Relaxed structures: P-3m1 NiTe2(0001) on Fm-3m Cu(111)

3 cells of NiTe2(0001) on 7 of Cu(111), with [1-100] along [2-31]; the film is strained by +0.2% and +0.2% in the plane and −0.2% along its normal. The learned potential PET-MAD placed the film on the substrate, for up to three pairs of terminations. DFT then relaxed up to 6 Å on each side of the interface, with the rest of the substrate held and the rest of the film rigid, and the same atoms of each slab alone.

The interface (42 Cu, 9 Ni and 18 Te atoms), relaxed in r2SCAN+rVV10:
69
Lattice="-1.262 6.5574 0 -5.0479 -4.3716 0 0 0 40.32" pbc="T T F"
Cu -5.047 -1.462 7.294
Cu -2.523 -1.462 7.294
Cu -3.785 0.724 7.294
Cu -1.261 0.724 7.294
Cu -5.047 2.91 7.294
Cu -2.523 2.91 7.294
Cu -1.261 5.095 7.294
Cu -5.048 -2.92 9.321
Cu -3.786 -0.734 9.321
Cu -1.262 -0.734 9.321
Cu -5.048 1.452 9.321
Cu -2.524 1.452 9.321
Cu -3.786 3.638 9.321
Cu -1.262 3.638 9.321
Cu -3.781 -2.184 11.354
Cu -5.043 0.002 11.354
Cu -2.519 0.002 11.354
Cu -6.305 2.188 11.354
Cu -3.781 2.188 11.354
Cu -1.257 2.188 11.354
Cu -2.519 4.374 11.354
Cu -5.045 -1.454 13.398
Cu -2.521 -1.457 13.406
Cu -3.784 0.732 13.41
Cu -1.262 0.731 13.397
Cu -5.044 2.916 13.398
Cu -2.52 2.92 13.406
Cu -1.262 5.103 13.405
Cu -5.04 -2.918 15.43
Cu -2.511 1.458 15.448
Cu -3.779 -0.735 15.45
Cu -1.26 -0.72 15.453
Cu -5.045 1.457 15.453
Cu -3.783 3.631 15.454
Cu -1.241 3.641 15.454
Cu -2.514 4.374 17.444
Cu -3.777 -2.182 17.484
Cu -5.04 0.013 17.509
Cu -2.523 -0.006 17.5
Cu -6.299 2.189 17.491
Cu -3.765 2.185 17.503
Cu -1.253 2.185 17.488
Te -5.011 -2.898 19.782
Te -3.748 0.743 19.8
Te -2.485 4.388 19.937
Ni -5.43 -0.712 21.205
Ni -1.643 0.022 21.203
Ni -4.173 2.933 21.202
Te -3.343 -1.438 22.498
Te -5.842 1.49 22.503
Te -2.061 2.191 22.501
Te -5.027 -2.874 25.137
Te -3.765 0.769 25.137
Te -2.503 4.412 25.137
Ni -5.448 -0.688 26.437
Ni -1.662 0.041 26.437
Ni -4.186 2.955 26.437
Te -3.345 -1.416 27.737
Te -5.869 1.498 27.737
Te -2.083 2.226 27.737
Te -5.021 -2.875 30.465
Te -3.759 0.768 30.465
Te -2.497 4.41 30.465
Ni -5.44 -0.691 31.741
Ni -1.654 0.037 31.741
Ni -4.178 2.952 31.741
Te -3.339 -1.419 33.065
Te -5.863 1.496 33.065
Te -2.077 2.224 33.065

The strained slab of P-3m1 NiTe2(0001) alone (9 Ni and 18 Te atoms), relaxed in r2SCAN+rVV10:
27
Lattice="-1.262 6.5574 0 -5.0479 -4.3716 0 0 0 26.88" pbc="T T F"
Te -4.993 -2.9 6.847
Te -3.731 0.743 6.847
Te -2.469 4.386 6.847
Ni -5.41 -0.716 8.16
Ni -1.625 0.013 8.16
Ni -4.149 2.927 8.16
Te -3.301 -1.446 9.443
Te -5.825 1.468 9.443
Te -2.039 2.197 9.443
Te -5.009 -2.888 12.142
Te -3.747 0.755 12.142
Te -2.485 4.398 12.142
Ni -5.43 -0.702 13.442
Ni -1.644 0.027 13.442
Ni -4.168 2.941 13.442
Te -3.327 -1.43 14.742
Te -5.851 1.484 14.742
Te -2.065 2.213 14.742
Te -5.003 -2.889 17.47
Te -3.741 0.754 17.47
Te -2.479 4.397 17.47
Ni -5.422 -0.705 18.746
Ni -1.636 0.023 18.746
Ni -4.16 2.938 18.746
Te -3.321 -1.432 20.07
Te -5.845 1.482 20.07
Te -2.059 2.211 20.07
